Relaxed structures from a DFT study of an adlayer of Cp on Si-terminated tetragonal MoSi2(112)

They can include metastable forms and reference structures, such as a clean host or a free molecule. Learned potentials proposed many of the starting structures, and made any amorphous part.

A slab (C20H20Mo32Si80), relaxed in rev-vdW-DF2 with the first 64 atoms held:
152
Lattice="12.8556 0 0 -0.0108 12.8556 0 0 0 27.5" pbc="T T F"
Si 0.033 0.033 6
Si 6.461 0.033 6
Si 3.244 3.247 6
Si 9.672 3.247 6
Si 0.028 6.461 6
Si 6.456 6.461 6
Si 3.239 9.675 6
Si 9.667 9.675 6
Si 4.03 0.817 6.673
Si 10.458 0.817 6.673
Si 0.814 4.031 6.673
Si 7.242 4.031 6.673
Si 4.025 7.245 6.673
Si 10.453 7.245 6.673
Si 0.808 10.459 6.673
Si 7.236 10.459 6.673
Mo 1.63 1.631 7.321
Mo 8.058 1.631 7.321
Mo 4.841 4.845 7.321
Mo 11.269 4.845 7.321
Mo 1.624 8.059 7.321
Mo 8.052 8.059 7.321
Mo 4.836 11.273 7.321
Mo 11.263 11.273 7.321
Si 5.657 2.445 7.968
Si 12.085 2.445 7.968
Si 2.44 5.659 7.968
Si 8.868 5.659 7.968
Si 5.652 8.873 7.968
Si 12.079 8.873 7.968
Si 2.435 12.087 7.968
Si 8.863 12.087 7.968
Si 0.015 0.015 8.641
Si 6.443 0.015 8.641
Si 3.226 3.229 8.641
Si 9.654 3.229 8.641
Si 0.01 6.443 8.641
Si 6.438 6.443 8.641
Si 3.221 9.657 8.641
Si 9.649 9.657 8.641
Mo 4.042 0.829 9.289
Mo 10.47 0.829 9.289
Mo 0.826 4.043 9.289
Mo 7.253 4.043 9.289
Mo 4.037 7.257 9.289
Mo 10.465 7.257 9.289
Mo 0.82 10.471 9.289
Mo 7.248 10.471 9.289
Si 1.642 1.643 9.937
Si 8.069 1.643 9.937
Si 4.853 4.857 9.937
Si 11.281 4.857 9.937
Si 1.636 8.071 9.937
Si 8.064 8.071 9.937
Si 4.847 11.285 9.937
Si 11.275 11.285 9.937
Si 5.639 2.427 10.609
Si 12.066 2.427 10.609
Si 2.422 5.641 10.609
Si 8.85 5.641 10.609
Si 5.633 8.855 10.609
Si 12.061 8.855 10.609
Si 2.417 12.069 10.609
Si 8.845 12.069 10.609
Mo 0.013 0.013 11.264
Mo 6.441 0.013 11.264
Mo 3.224 3.227 11.274
Mo 9.652 3.227 11.274
Mo 0.007 6.441 11.264
Mo 6.435 6.441 11.264
Mo 3.219 9.655 11.274
Mo 9.647 9.655 11.274
Si 4.039 0.815 11.887
Si 10.467 0.815 11.887
Si 0.812 4.04 11.887
Si 7.24 4.04 11.887
Si 4.033 7.243 11.887
Si 10.461 7.243 11.887
Si 0.807 10.467 11.887
Si 7.234 10.467 11.887
Si 1.633 1.634 12.625
Si 8.061 1.634 12.625
Si 1.627 8.062 12.625
Si 8.055 8.062 12.625
Si 4.855 4.859 12.763
Si 11.283 4.859 12.763
Si 4.85 11.287 12.763
Si 11.278 11.287 12.763
Mo 5.643 2.399 13.12
Mo 12.071 2.399 13.12
Mo 2.394 5.645 13.12
Mo 8.822 5.645 13.12
Mo 5.637 8.827 13.12
Mo 12.065 8.827 13.12
Mo 2.389 12.072 13.12
Mo 8.817 12.072 13.12
Si 3.252 3.255 13.883
Si 9.68 3.255 13.883
Si 3.247 9.683 13.883
Si 9.675 9.683 13.883
Si 0.216 0.217 13.993
Si 6.644 0.217 13.993
Si 0.211 6.645 13.993
Si 6.639 6.645 13.993
Si 3.98 0.784 14.457
Si 10.408 0.784 14.457
Si 0.78 3.981 14.457
Si 7.208 3.981 14.457
Si 3.975 7.212 14.457
Si 10.403 7.212 14.457
Si 0.775 10.409 14.457
Si 7.203 10.409 14.457
C 6.258 6.263 15.868
C 12.685 6.263 15.869
C 6.252 12.691 15.868
C 12.68 12.691 15.868
C 4.77 0.115 16.166
C 11.198 0.114 16.166
C 0.11 4.77 16.166
C 6.538 4.77 16.165
C 4.764 6.542 16.165
C 11.192 6.542 16.165
C 0.105 11.198 16.166
C 6.533 11.198 16.165
H 0.519 0.519 16.402
H 6.946 0.519 16.402
H 0.513 6.947 16.402
H 6.941 6.947 16.402
C 5.201 4.251 16.581
C 11.629 4.251 16.581
C 4.246 5.205 16.581
C 10.674 5.205 16.581
C 5.196 10.679 16.582
C 11.623 10.679 16.581
C 4.241 11.633 16.582
C 10.669 11.633 16.581
H 5.03 3.203 16.836
H 11.458 3.203 16.836
H 3.199 5.032 16.835
H 9.626 5.032 16.836
H 5.024 9.631 16.836
H 11.452 9.631 16.837
H 3.194 11.461 16.837
H 9.621 11.461 16.837
H 4.609 0.892 16.934
H 11.037 0.892 16.934
H 0.888 4.609 16.934
H 7.315 4.609 16.934
H 4.603 7.319 16.934
H 11.031 7.319 16.934
H 0.882 11.037 16.934
H 7.31 11.037 16.935

A slab (C20H20Mo32Si80), relaxed in rev-vdW-DF2 with the first 64 atoms held:
152
Lattice="12.8556 0 0 -0.0108 12.8556 0 0 0 27.5" pbc="T T F"
Si 0.033 0.033 6
Si 6.461 0.033 6
Si 3.244 3.247 6
Si 9.672 3.247 6
Si 0.028 6.461 6
Si 6.456 6.461 6
Si 3.239 9.675 6
Si 9.667 9.675 6
Si 4.03 0.817 6.673
Si 10.458 0.817 6.673
Si 0.814 4.031 6.673
Si 7.242 4.031 6.673
Si 4.025 7.245 6.673
Si 10.453 7.245 6.673
Si 0.808 10.459 6.673
Si 7.236 10.459 6.673
Mo 1.63 1.631 7.321
Mo 8.058 1.631 7.321
Mo 4.841 4.845 7.321
Mo 11.269 4.845 7.321
Mo 1.624 8.059 7.321
Mo 8.052 8.059 7.321
Mo 4.836 11.273 7.321
Mo 11.263 11.273 7.321
Si 5.657 2.445 7.968
Si 12.085 2.445 7.968
Si 2.44 5.659 7.968
Si 8.868 5.659 7.968
Si 5.652 8.873 7.968
Si 12.079 8.873 7.968
Si 2.435 12.087 7.968
Si 8.863 12.087 7.968
Si 0.015 0.015 8.641
Si 6.443 0.015 8.641
Si 3.226 3.229 8.641
Si 9.654 3.229 8.641
Si 0.01 6.443 8.641
Si 6.438 6.443 8.641
Si 3.221 9.657 8.641
Si 9.649 9.657 8.641
Mo 4.042 0.829 9.289
Mo 10.47 0.829 9.289
Mo 0.826 4.043 9.289
Mo 7.253 4.043 9.289
Mo 4.037 7.257 9.289
Mo 10.465 7.257 9.289
Mo 0.82 10.471 9.289
Mo 7.248 10.471 9.289
Si 1.642 1.643 9.937
Si 8.069 1.643 9.937
Si 4.853 4.857 9.937
Si 11.281 4.857 9.937
Si 1.636 8.071 9.937
Si 8.064 8.071 9.937
Si 4.847 11.285 9.937
Si 11.275 11.285 9.937
Si 5.639 2.427 10.609
Si 12.066 2.427 10.609
Si 2.422 5.641 10.609
Si 8.85 5.641 10.609
Si 5.633 8.855 10.609
Si 12.061 8.855 10.609
Si 2.417 12.069 10.609
Si 8.845 12.069 10.609
Mo 0.026 0.018 11.247
Mo 6.455 0.019 11.246
Mo 3.23 3.223 11.268
Mo 9.658 3.223 11.268
Mo 0.006 6.44 11.272
Mo 6.434 6.44 11.272
Mo 3.213 9.668 11.271
Mo 9.641 9.668 11.271
Si 4.041 0.797 11.841
Si 10.469 0.797 11.841
Si 0.804 4.04 11.875
Si 7.232 4.04 11.875
Si 4.032 7.239 11.88
Si 10.46 7.239 11.88
Si 0.8 10.47 11.865
Si 7.227 10.47 11.865
Si 1.62 8.07 12.628
Si 8.047 8.07 12.628
Si 1.619 1.63 12.693
Si 8.047 1.63 12.693
Si 4.858 4.862 12.754
Si 11.285 4.861 12.753
Si 4.853 11.27 12.8
Si 11.28 11.269 12.801
Mo 2.396 5.643 13.117
Mo 8.824 5.643 13.116
Mo 5.629 8.834 13.118
Mo 12.057 8.834 13.118
Mo 5.636 2.4 13.152
Mo 12.064 2.4 13.152
Mo 2.397 12.06 13.173
Mo 8.824 12.059 13.173
Si 0.048 0.023 13.863
Si 6.476 0.025 13.863
Si 3.219 3.304 13.875
Si 9.646 3.303 13.875
Si 3.234 9.65 13.863
Si 9.661 9.65 13.864
Si 0.217 6.657 14.01
Si 6.645 6.657 14.009
Si 3.903 0.896 14.277
Si 10.332 0.895 14.277
Si 0.759 4.001 14.445
Si 7.187 4.001 14.445
Si 3.989 7.185 14.45
Si 10.416 7.186 14.45
Si 0.784 10.373 14.471
Si 7.204 10.38 14.472
C 6.261 6.263 15.884
C 12.688 6.262 15.884
C 0.1 4.762 16.166
C 6.53 4.763 16.166
C 4.768 6.546 16.177
C 11.194 6.545 16.177
H 0.516 6.929 16.436
H 6.946 6.931 16.435
H 11.422 11.398 16.423
H 4.998 11.469 16.416
C 0.681 10.548 16.462
C 7.09 10.564 16.463
C 11.616 4.25 16.585
C 5.19 4.251 16.586
C 4.245 5.214 16.6
C 10.671 5.213 16.598
C 6.055 11.605 16.641
C 12.475 11.56 16.649
H 5.01 3.203 16.834
H 11.436 3.202 16.832
H 0.478 9.517 16.785
H 6.858 9.539 16.788
H 0.879 4.588 16.93
H 7.309 4.59 16.93
H 3.198 5.049 16.863
H 9.624 5.048 16.861
H 4.603 7.339 16.928
H 11.03 7.338 16.928
C 1.91 11.208 16.938
C 8.334 11.192 16.942
H 2.888 10.73 16.963
H 9.299 10.688 16.975
C 0.202 12.723 17.093
C 6.667 12.754 17.082
H 6.188 0.858 17.248
H 12.553 0.812 17.266
C 1.618 12.503 17.271
C 8.076 12.497 17.267
H 2.343 0.403 17.597
H 8.82 0.378 17.592

A slab (C20H20Mo32Si80), relaxed in rev-vdW-DF2 with the first 64 atoms held:
152
Lattice="12.8556 0 0 -0.0108 12.8556 0 0 0 27.5" pbc="T T F"
Si 0.033 0.033 6
Si 6.461 0.033 6
Si 3.244 3.247 6
Si 9.672 3.247 6
Si 0.028 6.461 6
Si 6.456 6.461 6
Si 3.239 9.675 6
Si 9.667 9.675 6
Si 4.03 0.817 6.673
Si 10.458 0.817 6.673
Si 0.814 4.031 6.673
Si 7.242 4.031 6.673
Si 4.025 7.245 6.673
Si 10.453 7.245 6.673
Si 0.808 10.459 6.673
Si 7.236 10.459 6.673
Mo 1.63 1.631 7.321
Mo 8.058 1.631 7.321
Mo 4.841 4.845 7.321
Mo 11.269 4.845 7.321
Mo 1.624 8.059 7.321
Mo 8.052 8.059 7.321
Mo 4.836 11.273 7.321
Mo 11.263 11.273 7.321
Si 5.657 2.445 7.968
Si 12.085 2.445 7.968
Si 2.44 5.659 7.968
Si 8.868 5.659 7.968
Si 5.652 8.873 7.968
Si 12.079 8.873 7.968
Si 2.435 12.087 7.968
Si 8.863 12.087 7.968
Si 0.015 0.015 8.641
Si 6.443 0.015 8.641
Si 3.226 3.229 8.641
Si 9.654 3.229 8.641
Si 0.01 6.443 8.641
Si 6.438 6.443 8.641
Si 3.221 9.657 8.641
Si 9.649 9.657 8.641
Mo 4.042 0.829 9.289
Mo 10.47 0.829 9.289
Mo 0.826 4.043 9.289
Mo 7.253 4.043 9.289
Mo 4.037 7.257 9.289
Mo 10.465 7.257 9.289
Mo 0.82 10.471 9.289
Mo 7.248 10.471 9.289
Si 1.642 1.643 9.937
Si 8.069 1.643 9.937
Si 4.853 4.857 9.937
Si 11.281 4.857 9.937
Si 1.636 8.071 9.937
Si 8.064 8.071 9.937
Si 4.847 11.285 9.937
Si 11.275 11.285 9.937
Si 5.639 2.427 10.609
Si 12.066 2.427 10.609
Si 2.422 5.641 10.609
Si 8.85 5.641 10.609
Si 5.633 8.855 10.609
Si 12.061 8.855 10.609
Si 2.417 12.069 10.609
Si 8.845 12.069 10.609
Mo 6.443 0.018 11.244
Mo 0.023 6.459 11.217
Mo 0.018 0.004 11.278
Mo 3.232 3.23 11.264
Mo 9.638 3.216 11.262
Mo 6.428 6.433 11.283
Mo 3.214 9.656 11.272
Mo 9.648 9.664 11.274
Si 4.039 0.807 11.851
Si 10.461 0.817 11.878
Si 0.795 4.047 11.872
Si 7.236 4.042 11.883
Si 4.03 7.232 11.886
Si 10.467 7.239 11.877
Si 0.806 10.464 11.88
Si 7.239 10.458 11.875
Si 1.633 1.662 12.641
Si 1.6 8.04 12.627
Si 8.053 1.625 12.685
Si 4.838 4.841 12.702
Si 8.071 8.078 12.656
Si 11.272 11.282 12.736
Si 4.85 11.265 12.81
Si 11.364 4.948 12.951
Mo 5.64 2.4 13.146
Mo 12.06 2.409 13.123
Mo 2.377 5.639 13.123
Mo 8.84 5.643 13.124
Mo 5.634 8.83 13.124
Mo 12.062 8.823 13.125
Mo 8.827 12.081 13.124
Mo 2.4 12.054 13.152
Si 6.481 0.048 13.84
Si 9.687 3.249 13.852
Si 3.22 3.329 13.882
Si 3.225 9.649 13.862
Si 9.682 9.705 13.884
Si 0.212 0.224 13.97
Si 6.665 6.659 13.982
Si 0.183 6.633 14.099
Si 3.875 0.913 14.293
Si 7.253 3.958 14.439
Si 3.95 7.195 14.445
Si 10.416 0.764 14.46
Si 0.638 4.09 14.464
Si 10.468 7.163 14.463
Si 0.762 10.381 14.456
Si 7.143 10.498 14.473
C 6.246 6.226 15.834
C 12.704 12.689 15.844
C 12.723 6.343 16.008
C 6.539 4.732 16.129
C 4.75 6.491 16.136
C 11.224 0.102 16.168
C 0.112 4.832 16.249
C 11.212 6.604 16.24
C 0.153 11.204 16.159
H 0.545 0.528 16.358
H 6.918 6.905 16.388
C 5.204 4.199 16.536
C 4.242 5.146 16.539
C 6.979 10.665 16.45
H 0.526 7.001 16.597
H 5.17 9.294 16.645
C 11.693 10.681 16.626
C 10.725 11.62 16.622
C 11.633 4.318 16.673
C 10.684 5.276 16.666
H 7.957 12.712 16.737
H 5.04 3.149 16.786
H 3.197 4.966 16.798
H 7.77 9.995 16.828
C 5.582 10.29 16.791
C 7.066 12.094 16.839
H 11.076 0.888 16.93
H 11.453 3.268 16.916
H 7.306 4.584 16.91
H 9.632 5.108 16.905
H 4.587 7.247 16.924
H 11.542 9.639 16.915
H 0.964 11.068 16.897
H 9.693 11.435 16.921
H 0.921 4.613 16.966
H 11.002 7.415 16.958
C 4.914 11.394 17.228
C 5.837 12.514 17.262
H 3.858 11.443 17.495
H 5.591 0.675 17.561

A slab (C25H25Mo32Si80), relaxed in rev-vdW-DF2 with the first 64 atoms held:
162
Lattice="12.8556 0 0 -0.0108 12.8556 0 0 0 27.5" pbc="T T F"
Si 0.033 0.033 6
Si 6.461 0.033 6
Si 3.244 3.247 6
Si 9.672 3.247 6
Si 0.028 6.461 6
Si 6.456 6.461 6
Si 3.239 9.675 6
Si 9.667 9.675 6
Si 4.03 0.817 6.673
Si 10.458 0.817 6.673
Si 0.814 4.031 6.673
Si 7.242 4.031 6.673
Si 4.025 7.245 6.673
Si 10.453 7.245 6.673
Si 0.808 10.459 6.673
Si 7.236 10.459 6.673
Mo 1.63 1.631 7.321
Mo 8.058 1.631 7.321
Mo 4.841 4.845 7.321
Mo 11.269 4.845 7.321
Mo 1.624 8.059 7.321
Mo 8.052 8.059 7.321
Mo 4.836 11.273 7.321
Mo 11.263 11.273 7.321
Si 5.657 2.445 7.968
Si 12.085 2.445 7.968
Si 2.44 5.659 7.968
Si 8.868 5.659 7.968
Si 5.652 8.873 7.968
Si 12.079 8.873 7.968
Si 2.435 12.087 7.968
Si 8.863 12.087 7.968
Si 0.015 0.015 8.641
Si 6.443 0.015 8.641
Si 3.226 3.229 8.641
Si 9.654 3.229 8.641
Si 0.01 6.443 8.641
Si 6.438 6.443 8.641
Si 3.221 9.657 8.641
Si 9.649 9.657 8.641
Mo 4.042 0.829 9.289
Mo 10.47 0.829 9.289
Mo 0.826 4.043 9.289
Mo 7.253 4.043 9.289
Mo 4.037 7.257 9.289
Mo 10.465 7.257 9.289
Mo 0.82 10.471 9.289
Mo 7.248 10.471 9.289
Si 1.642 1.643 9.937
Si 8.069 1.643 9.937
Si 4.853 4.857 9.937
Si 11.281 4.857 9.937
Si 1.636 8.071 9.937
Si 8.064 8.071 9.937
Si 4.847 11.285 9.937
Si 11.275 11.285 9.937
Si 5.639 2.427 10.609
Si 12.066 2.427 10.609
Si 2.422 5.641 10.609
Si 8.85 5.641 10.609
Si 5.633 8.855 10.609
Si 12.061 8.855 10.609
Si 2.417 12.069 10.609
Si 8.845 12.069 10.609
Mo 0.002 0.001 11.285
Mo 6.447 0.02 11.251
Mo 3.229 3.232 11.265
Mo 9.644 3.238 11.257
Mo 0.014 6.448 11.25
Mo 6.442 6.448 11.266
Mo 3.229 9.647 11.258
Mo 9.652 9.661 11.258
Si 10.453 7.235 11.847
Si 7.226 10.46 11.848
Si 4.034 0.817 11.867
Si 10.455 0.809 11.872
Si 0.811 4.035 11.866
Si 7.24 4.028 11.863
Si 4.022 7.243 11.863
Si 0.8 10.456 11.872
Si 8.053 1.649 12.749
Si 1.651 1.652 12.66
Si 1.641 8.054 12.749
Si 8.052 8.058 12.713
Si 11.261 11.271 12.696
Si 4.841 4.847 12.758
Si 11.284 4.834 12.767
Si 4.824 11.287 12.763
Mo 5.633 2.422 13.141
Mo 12.058 2.407 13.108
Mo 2.416 5.634 13.138
Mo 12.057 8.826 13.148
Mo 2.397 12.059 13.11
Mo 8.814 12.065 13.148
Mo 8.836 5.625 13.174
Mo 5.618 8.84 13.176
Si 6.435 0.067 13.855
Si 9.671 3.238 13.861
Si 3.256 3.257 13.868
Si 0.062 6.436 13.855
Si 6.442 6.447 13.852
Si 3.229 9.673 13.86
Si 9.686 9.695 13.861
Si 0.238 0.238 13.982
Si 10.402 7.237 14.299
Si 7.229 10.405 14.301
Si 10.403 0.786 14.429
Si 0.778 10.402 14.43
Si 3.961 0.803 14.458
Si 0.814 3.95 14.456
Si 7.172 4.012 14.476
Si 3.996 7.178 14.474
C 12.652 12.662 15.834
C 11.169 0.086 16.131
C 0.079 11.169 16.132
H 11.287 4.678 16.203
H 4.477 11.247 16.225
H 0.478 0.479 16.397
C 3.873 0.581 16.414
C 0.55 3.858 16.406
C 7.249 3.934 16.435
C 3.905 7.226 16.43
H 7.996 1.778 16.477
H 0.327 2.787 16.543
H 1.727 7.908 16.469
C 11.597 10.649 16.548
C 10.641 11.603 16.547
H 2.787 0.467 16.57
H 6.192 3.761 16.695
C 12.272 4.785 16.651
H 3.756 6.16 16.672
C 4.683 12.224 16.658
C 8.176 2.816 16.755
C 2.756 8.112 16.762
H 11.427 9.602 16.809
H 9.594 11.433 16.807
H 11.015 0.861 16.903
H 0.857 11.019 16.901
C 7.888 5.119 17.049
H 7.482 6.126 17.009
H 6.084 7.511 17.027
C 5.064 7.885 17.069
C 4.532 1.635 17.212
C 1.648 4.396 17.237
H 4.177 2.66 17.288
H 2.63 3.938 17.323
C 9.246 3.32 17.44
C 12.697 5.781 17.486
C 3.222 9.177 17.481
C 5.737 12.566 17.46
C 9.064 4.745 17.626
C 4.65 9.033 17.675
C 5.636 1.109 17.816
H 10.111 2.756 17.791
H 12.105 6.636 17.814
H 6.541 11.901 17.776
C 1.218 5.529 17.863
H 2.629 10.012 17.852
H 9.767 5.401 18.137
H 5.281 9.742 18.209
H 6.338 1.651 18.449
H 1.81 6.163 18.522

A slab (C25H25Mo32Si80), relaxed in rev-vdW-DF2 with the first 64 atoms held:
162
Lattice="12.8556 0 0 -0.0108 12.8556 0 0 0 27.5" pbc="T T F"
Si 0.033 0.033 6
Si 6.461 0.033 6
Si 3.244 3.247 6
Si 9.672 3.247 6
Si 0.028 6.461 6
Si 6.456 6.461 6
Si 3.239 9.675 6
Si 9.667 9.675 6
Si 4.03 0.817 6.673
Si 10.458 0.817 6.673
Si 0.814 4.031 6.673
Si 7.242 4.031 6.673
Si 4.025 7.245 6.673
Si 10.453 7.245 6.673
Si 0.808 10.459 6.673
Si 7.236 10.459 6.673
Mo 1.63 1.631 7.321
Mo 8.058 1.631 7.321
Mo 4.841 4.845 7.321
Mo 11.269 4.845 7.321
Mo 1.624 8.059 7.321
Mo 8.052 8.059 7.321
Mo 4.836 11.273 7.321
Mo 11.263 11.273 7.321
Si 5.657 2.445 7.968
Si 12.085 2.445 7.968
Si 2.44 5.659 7.968
Si 8.868 5.659 7.968
Si 5.652 8.873 7.968
Si 12.079 8.873 7.968
Si 2.435 12.087 7.968
Si 8.863 12.087 7.968
Si 0.015 0.015 8.641
Si 6.443 0.015 8.641
Si 3.226 3.229 8.641
Si 9.654 3.229 8.641
Si 0.01 6.443 8.641
Si 6.438 6.443 8.641
Si 3.221 9.657 8.641
Si 9.649 9.657 8.641
Mo 4.042 0.829 9.289
Mo 10.47 0.829 9.289
Mo 0.826 4.043 9.289
Mo 7.253 4.043 9.289
Mo 4.037 7.257 9.289
Mo 10.465 7.257 9.289
Mo 0.82 10.471 9.289
Mo 7.248 10.471 9.289
Si 1.642 1.643 9.937
Si 8.069 1.643 9.937
Si 4.853 4.857 9.937
Si 11.281 4.857 9.937
Si 1.636 8.071 9.937
Si 8.064 8.071 9.937
Si 4.847 11.285 9.937
Si 11.275 11.285 9.937
Si 5.639 2.427 10.609
Si 12.066 2.427 10.609
Si 2.422 5.641 10.609
Si 8.85 5.641 10.609
Si 5.633 8.855 10.609
Si 12.061 8.855 10.609
Si 2.417 12.069 10.609
Si 8.845 12.069 10.609
Mo 0.009 6.451 11.243
Mo 0.013 0.022 11.254
Mo 6.438 0.024 11.254
Mo 3.233 3.225 11.258
Mo 9.664 3.234 11.253
Mo 6.44 6.445 11.254
Mo 3.219 9.655 11.252
Mo 9.655 9.653 11.263
Si 0.805 4.025 11.836
Si 7.238 4.029 11.844
Si 0.804 10.45 11.844
Si 4.035 0.809 11.86
Si 10.45 0.816 11.857
Si 4.026 7.235 11.858
Si 10.447 7.245 11.861
Si 7.23 10.451 11.861
Si 1.637 1.624 12.738
Si 11.263 4.865 12.749
Si 1.631 8.048 12.737
Si 11.245 11.278 12.742
Si 8.079 1.637 12.758
Si 4.834 4.864 12.755
Si 8.048 8.066 12.771
Si 4.843 11.28 12.772
Mo 2.397 5.616 13.14
Mo 5.619 8.846 13.127
Mo 8.83 12.062 13.129
Mo 5.631 2.415 13.169
Mo 12.051 2.412 13.169
Mo 8.835 5.63 13.164
Mo 12.049 8.841 13.169
Mo 2.401 12.051 13.152
Si 6.457 0.054 13.837
Si 12.853 0.051 13.84
Si 0.003 6.473 13.847
Si 3.251 9.676 13.842
Si 3.243 3.24 13.854
Si 9.681 3.243 13.862
Si 6.417 6.508 13.867
Si 9.634 9.693 13.868
Si 0.756 4.018 14.287
Si 7.17 4.047 14.293
Si 0.741 10.47 14.296
Si 3.889 7.294 14.448
Si 10.374 0.786 14.465
Si 3.885 0.863 14.468
Si 10.39 7.238 14.468
Si 7.085 10.525 14.455
C 3.9 0.742 16.429
C 10.296 0.792 16.428
H 4.702 5.008 16.366
H 11.08 4.952 16.443
H 2.61 6.71 16.413
C 3.662 7.039 16.381
C 10.629 7.184 16.435
H 5.781 10.173 16.442
C 6.857 10.414 16.393
H 8.155 1.58 16.456
H 7.669 8.296 16.541
H 1.69 0.218 16.567
C 11.435 5.961 16.643
H 4.328 12.6 16.604
H 10.096 12.586 16.65
C 9.194 1.736 16.741
C 2.481 0.917 16.834
C 4.666 6.017 16.776
H 9.596 7.175 16.813
H 11.238 9.338 16.829
H 5.666 2.088 16.944
C 11.516 8.287 16.853
C 7.74 9.327 16.887
H 12.485 0.967 17.014
C 11.491 1.407 17.039
C 4.598 1.897 17.036
C 12.684 6.329 17.076
H 6.807 12.585 17.084
C 12.733 7.769 17.202
C 3.986 8.217 17.217
H 3.422 9.15 17.204
C 7.269 11.603 17.172
H 0.656 5.649 17.285
C 9.718 2.812 17.404
C 2.363 2.087 17.523
H 0.754 8.341 17.507
C 11.139 2.603 17.596
C 3.676 2.692 17.654
H 9.163 3.691 17.733
C 5.51 6.572 17.695
C 8.59 9.845 17.821
H 1.439 2.511 17.916
C 5.08 7.928 17.978
C 8.295 11.255 18
H 11.808 3.3 18.1
H 3.878 3.636 18.158
H 6.372 6.083 18.15
H 9.365 9.3 18.358
H 5.575 8.604 18.674
H 8.815 11.92 18.689

A slab (C25H25Mo32Si80), relaxed in rev-vdW-DF2 with the first 64 atoms held:
162
Lattice="12.8556 0 0 -0.0108 12.8556 0 0 0 27.5" pbc="T T F"
Si 0.033 0.033 6
Si 6.461 0.033 6
Si 3.244 3.247 6
Si 9.672 3.247 6
Si 0.028 6.461 6
Si 6.456 6.461 6
Si 3.239 9.675 6
Si 9.667 9.675 6
Si 4.03 0.817 6.673
Si 10.458 0.817 6.673
Si 0.814 4.031 6.673
Si 7.242 4.031 6.673
Si 4.025 7.245 6.673
Si 10.453 7.245 6.673
Si 0.808 10.459 6.673
Si 7.236 10.459 6.673
Mo 1.63 1.631 7.321
Mo 8.058 1.631 7.321
Mo 4.841 4.845 7.321
Mo 11.269 4.845 7.321
Mo 1.624 8.059 7.321
Mo 8.052 8.059 7.321
Mo 4.836 11.273 7.321
Mo 11.263 11.273 7.321
Si 5.657 2.445 7.968
Si 12.085 2.445 7.968
Si 2.44 5.659 7.968
Si 8.868 5.659 7.968
Si 5.652 8.873 7.968
Si 12.079 8.873 7.968
Si 2.435 12.087 7.968
Si 8.863 12.087 7.968
Si 0.015 0.015 8.641
Si 6.443 0.015 8.641
Si 3.226 3.229 8.641
Si 9.654 3.229 8.641
Si 0.01 6.443 8.641
Si 6.438 6.443 8.641
Si 3.221 9.657 8.641
Si 9.649 9.657 8.641
Mo 4.042 0.829 9.289
Mo 10.47 0.829 9.289
Mo 0.826 4.043 9.289
Mo 7.253 4.043 9.289
Mo 4.037 7.257 9.289
Mo 10.465 7.257 9.289
Mo 0.82 10.471 9.289
Mo 7.248 10.471 9.289
Si 1.642 1.643 9.937
Si 8.069 1.643 9.937
Si 4.853 4.857 9.937
Si 11.281 4.857 9.937
Si 1.636 8.071 9.937
Si 8.064 8.071 9.937
Si 4.847 11.285 9.937
Si 11.275 11.285 9.937
Si 5.639 2.427 10.609
Si 12.066 2.427 10.609
Si 2.422 5.641 10.609
Si 8.85 5.641 10.609
Si 5.633 8.855 10.609
Si 12.061 8.855 10.609
Si 2.417 12.069 10.609
Si 8.845 12.069 10.609
Mo 0.002 0.003 11.284
Mo 6.448 0.019 11.25
Mo 3.227 3.233 11.264
Mo 9.644 3.237 11.256
Mo 0.012 6.446 11.252
Mo 6.444 6.448 11.264
Mo 3.227 9.646 11.251
Mo 9.653 9.661 11.259
Si 10.452 7.236 11.848
Si 7.224 10.462 11.849
Si 4.034 0.814 11.866
Si 10.455 0.809 11.872
Si 0.816 4.034 11.869
Si 7.232 4.034 11.861
Si 4.03 7.234 11.868
Si 0.797 10.458 11.87
Si 8.05 1.649 12.743
Si 1.649 1.65 12.659
Si 1.636 8.05 12.731
Si 8.047 8.056 12.716
Si 11.264 11.276 12.708
Si 11.279 4.835 12.759
Si 4.853 4.856 12.801
Si 4.829 11.293 12.768
Mo 5.632 2.418 13.13
Mo 12.057 2.406 13.112
Mo 2.416 5.641 13.145
Mo 12.058 8.824 13.15
Mo 2.396 12.059 13.104
Mo 8.815 12.067 13.15
Mo 8.837 5.625 13.176
Mo 5.617 8.844 13.166
Si 3.22 9.693 13.828
Si 6.436 0.071 13.856
Si 9.673 3.231 13.852
Si 3.248 3.266 13.863
Si 0.053 6.445 13.854
Si 6.435 6.459 13.877
Si 9.684 9.697 13.861
Si 0.238 0.238 13.99
Si 10.395 7.239 14.301
Si 7.222 10.401 14.302
Si 10.409 0.776 14.438
Si 0.767 10.408 14.434
Si 3.937 0.834 14.457
Si 0.753 3.997 14.462
Si 7.211 3.961 14.464
Si 3.897 7.313 14.492
C 12.666 12.669 15.848
C 11.182 0.089 16.141
C 0.095 11.176 16.147
H 11.188 4.118 16.305
H 0.486 0.491 16.412
C 3.767 0.581 16.404
H 7.724 1.576 16.442
C 7.233 3.806 16.404
C 0.605 3.958 16.436
H 4.807 11.409 16.367
H 2.72 0.242 16.477
C 3.783 7.445 16.46
H 6.154 3.724 16.626
H 2.792 6.994 16.614
C 11.614 10.655 16.566
C 10.656 11.607 16.562
H 0.722 2.884 16.653
C 12.121 4.55 16.663
C 7.995 2.579 16.769
H 3.233 9.635 16.755
H 11.448 9.608 16.828
H 9.609 11.434 16.821
C 4.771 12.416 16.777
H 11.027 0.871 16.903
H 5.109 5.65 16.921
C 3.941 8.83 16.95
H 0.875 11.022 16.914
H 7.671 5.947 17.034
C 4.935 6.717 17.042
C 1.536 4.885 17.105
C 7.945 4.899 17.109
C 4.108 1.759 17.233
H 3.538 2.687 17.239
H 2.614 4.742 17.16
C 12.277 5.74 17.318
C 9.026 2.937 17.588
C 0.825 5.942 17.602
H 11.478 6.436 17.576
C 5.644 0.118 17.678
C 5.714 7.608 17.727
C 5.098 8.917 17.671
C 8.994 4.372 17.798
C 5.22 1.473 17.97
H 9.762 2.263 18.028
H 1.234 6.806 18.127
H 5.492 9.815 18.144
H 6.509 12.489 18.112
H 6.64 7.383 18.254
H 9.714 4.925 18.399
H 5.728 2.148 18.657
